Relaxed point defects in KAu6Sb2 (P4/mmm)

Each is one defect in a periodic cell, named by the atoms that it adds and removes. Nearby atoms may have rearranged, and its site needn't be the most stable one. Unless it was free, the lattice is the bulk crystal's, which may come from another functional.

One interstitial H atom (Au24HK4Sb8), relaxed in r2SCAN with the lattice free:
37
Lattice="9.4439 0.0001 0 -0.0001 9.6597 -0.0004 -4.7219 -4.8296 9.4642" pbc="T T T"
K 4.741 0.129 0.008
K 4.741 4.961 0.013
Sb 2.386 2.693 1.795
Sb 7.096 2.693 1.795
Sb 2.359 7.507 1.827
Sb 7.123 7.507 1.827
Au 0.019 2.001 2.939
Au 4.741 6.839 2.99
Au 2.444 0.234 3.098
Au 7.039 0.234 3.098
Au 4.741 2.046 3.052
Au 2.375 5.046 3.147
Au 7.107 5.046 3.147
Au 0.019 6.781 3.063
Au 2.426 -2.187 4.724
Au 7.057 -2.187 4.724
Au 0.019 -0.542 4.724
Au 4.741 -0.402 4.724
H 0.019 1.175 4.723
Au 2.428 2.631 4.723
Au 7.054 2.631 4.723
Au 0.019 4.373 4.723
Au 4.741 4.496 4.723
Au -2.405 0.234 6.348
Au 2.444 0.235 6.348
Au -2.337 5.046 6.299
Au 2.375 5.046 6.299
Au 0.019 -2.879 6.384
Au 4.741 2.046 6.395
Au 4.741 -2.82 6.456
Au 0.019 2.001 6.508
Sb -2.32 -2.153 7.62
Sb 2.359 -2.153 7.62
Sb -2.348 2.693 7.652
Sb 2.386 2.693 7.652
K -4.703 -4.699 9.434
K -4.703 0.129 9.439

One K vacancy (Au36K5Sb12), relaxed in r2SCAN:
53
Lattice="-4.6746 9.3492 0 -4.6746 4.6746 -9.6246 -9.3492 -9.3492 0" pbc="T T T"
K -14.115 0.045 -9.589
K -14.127 4.707 -9.605
Sb -6.865 2.334 -8.003
Sb -11.711 7.048 -7.955
Sb -11.755 2.364 -7.936
Sb -6.876 6.958 -7.859
Sb -11.768 -2.383 -7.841
Sb -16.446 2.396 -7.706
Au -9.286 2.161 -6.787
Au -9.355 6.756 -6.702
Au -11.588 0.014 -6.557
Au -9.35 -1.971 -6.547
Au -7.108 0.035 -6.464
Au -6.873 4.58 -6.521
Au -11.728 4.715 -6.532
Au -7.058 9.309 -6.498
Au -14.003 2.681 -6.406
Au -11.717 -4.606 -6.297
Au -13.989 -2.418 -6.259
Au -4.781 2.087 -6.266
Au -13.97 0.179 -4.997
Au -9.314 4.437 -5.009
Au -11.486 2.345 -4.892
Au -7.17 6.882 -4.894
Au -9.28 -4.253 -4.779
Au -7.012 -2.337 -4.812
Au -2.337 2.337 -4.812
Au -9.418 8.928 -4.846
Au -11.528 -2.207 -4.731
Au -7.212 2.33 -4.733
Au -9.384 0.237 -4.615
Au -4.728 4.495 -4.628
Au -13.917 2.588 -3.359
Au -4.71 7.093 -3.366
Au -6.981 9.281 -3.328
Au -4.696 1.994 -3.218
Au -11.591 4.64 -3.16
Au -11.64 -4.634 -3.127
Au -6.97 -0.04 -3.093
Au -11.825 0.095 -3.103
Au -7.11 4.661 -3.068
Au -9.348 6.646 -3.077
Au -9.343 -2.081 -2.923
Au -9.412 2.514 -2.837
Sb -2.252 2.279 -1.919
Sb -11.822 -2.283 -1.765
Sb -6.93 7.057 -1.784
Sb -6.988 -2.373 -1.67
Sb -6.944 2.311 -1.688
Sb -11.833 2.341 -1.622
K -4.675 -4.675 0
K -4.571 -0.033 -0.02
K -4.583 4.63 -0.036

One Au vacancy (Au35K6Sb12), relaxed in r2SCAN:
53
Lattice="-4.6746 9.3492 0 -4.6746 4.6746 -9.6246 -9.3492 -9.3492 0" pbc="T T T"
K -9.304 -0.003 -9.574
K -14.128 0.035 -9.527
K -9.283 9.319 -9.544
Sb -11.808 6.873 -7.957
Sb -11.896 -2.353 -7.904
Sb -6.805 2.353 -7.919
Sb -11.561 2.468 -7.944
Sb -16.184 2.478 -7.69
Sb -7.191 6.898 -7.702
Au -9.512 -2.277 -6.652
Au -6.944 -0.073 -6.689
Au -11.742 0.069 -6.677
Au -9.184 2.264 -6.656
Au -7.024 9.361 -6.617
Au -9.608 6.917 -6.356
Au -14.129 -2.551 -6.291
Au -13.767 2.442 -6.335
Au -4.577 2.541 -6.313
Au -6.667 4.584 -6.282
Au -11.693 4.679 -6.257
Au -12.056 -4.58 -6.248
Au -9.548 -4.49 -4.804
Au -7.377 -2.18 -4.813
Au -11.695 -2.063 -4.802
Au -14.027 -0.047 -4.825
Au -9.349 0 -4.812
Au -4.672 0.047 -4.8
Au -7.003 2.063 -4.823
Au -16.148 2.231 -4.803
Au -11.322 2.18 -4.811
Au -9.151 4.49 -4.821
Au -7.224 7.118 -4.821
Au -6.642 4.58 -3.377
Au -11.68 4.671 -3.368
Au -12.031 -4.584 -3.342
Au -13.765 2.432 -3.268
Au -4.569 2.551 -3.333
Au -4.773 6.808 -3.312
Au -9.606 6.907 -3.29
Au -9.515 -2.264 -2.968
Au -9.186 2.277 -2.973
Au -6.999 9.338 -3.008
Au -6.956 -0.069 -2.947
Au -11.754 0.073 -2.935
Sb -2.158 2.451 -1.922
Sb -7.189 6.871 -1.935
Sb -7.137 -2.468 -1.681
Sb -11.893 -2.353 -1.705
Sb -6.803 2.353 -1.72
Sb -11.565 2.476 -1.667
K -9.394 0.003 -0.051
K -4.57 -0.035 -0.097
K -0.066 0.03 -0.08

One Sb vacancy (Au36K6Sb11), relaxed in r2SCAN:
53
Lattice="-4.6746 9.3492 0 -4.6746 4.6746 -9.6246 -9.3492 -9.3492 0" pbc="T T T"
K -13.917 0.001 -9.552
K -18.54 4.724 -9.585
K -13.942 4.726 -9.593
K -9.271 4.636 -9.54
K -9.23 9.344 -9.528
Sb -16.169 2.531 -7.855
Sb -6.8 2.347 -7.755
Sb -11.641 6.965 -7.806
Sb -6.732 7.04 -7.826
Sb -11.467 2.08 -7.73
Au -11.615 -0.45 -6.898
Au -11.706 -4.358 -6.772
Au -13.684 -2.354 -6.631
Au -9.469 -2.399 -6.637
Au -7.334 9.388 -6.567
Au -7.437 -0.038 -6.492
Au -13.841 2.337 -6.474
Au -7.379 4.729 -6.475
Au -9.215 7.03 -6.542
Au -4.44 2.333 -6.401
Au -12.173 4.692 -6.401
Au -9.184 2.39 -6.338
Au -14.283 -0.066 -4.977
Au -4.935 4.736 -4.967
Au -11.576 -2.351 -4.85
Au -9.74 0.03 -4.784
Au -5.001 -0.046 -4.781
Au -16.109 2.238 -4.813
Au -6.819 2.334 -4.806
Au -11.581 2.398 -4.764
Au -9.744 4.747 -4.758
Au -11.431 7.039 -4.795
Au -6.992 7.105 -4.796
Au -9.766 -4.741 -4.693
Au -9.14 -2.332 -3.317
Au -4.44 2.334 -3.277
Au -9.175 2.375 -3.156
Au -7.304 4.721 -3.192
Au -4.547 7.021 -3.249
Au -12.118 -4.705 -3.059
Au -12.081 0.014 -3.108
Au -7.38 0.025 -3.072
Au -13.878 2.273 -3.1
Au -12.079 4.7 -2.972
Au -7.312 9.32 -2.998
Au -9.205 7.035 -2.921
Sb -11.452 -2.342 -1.892
Sb -6.747 2.381 -1.835
Sb -6.906 -2.29 -1.684
Sb -11.471 2.33 -1.743
Sb -2.16 2.339 -1.701
Sb -6.74 6.963 -1.714
K -9.243 4.621 -0.033
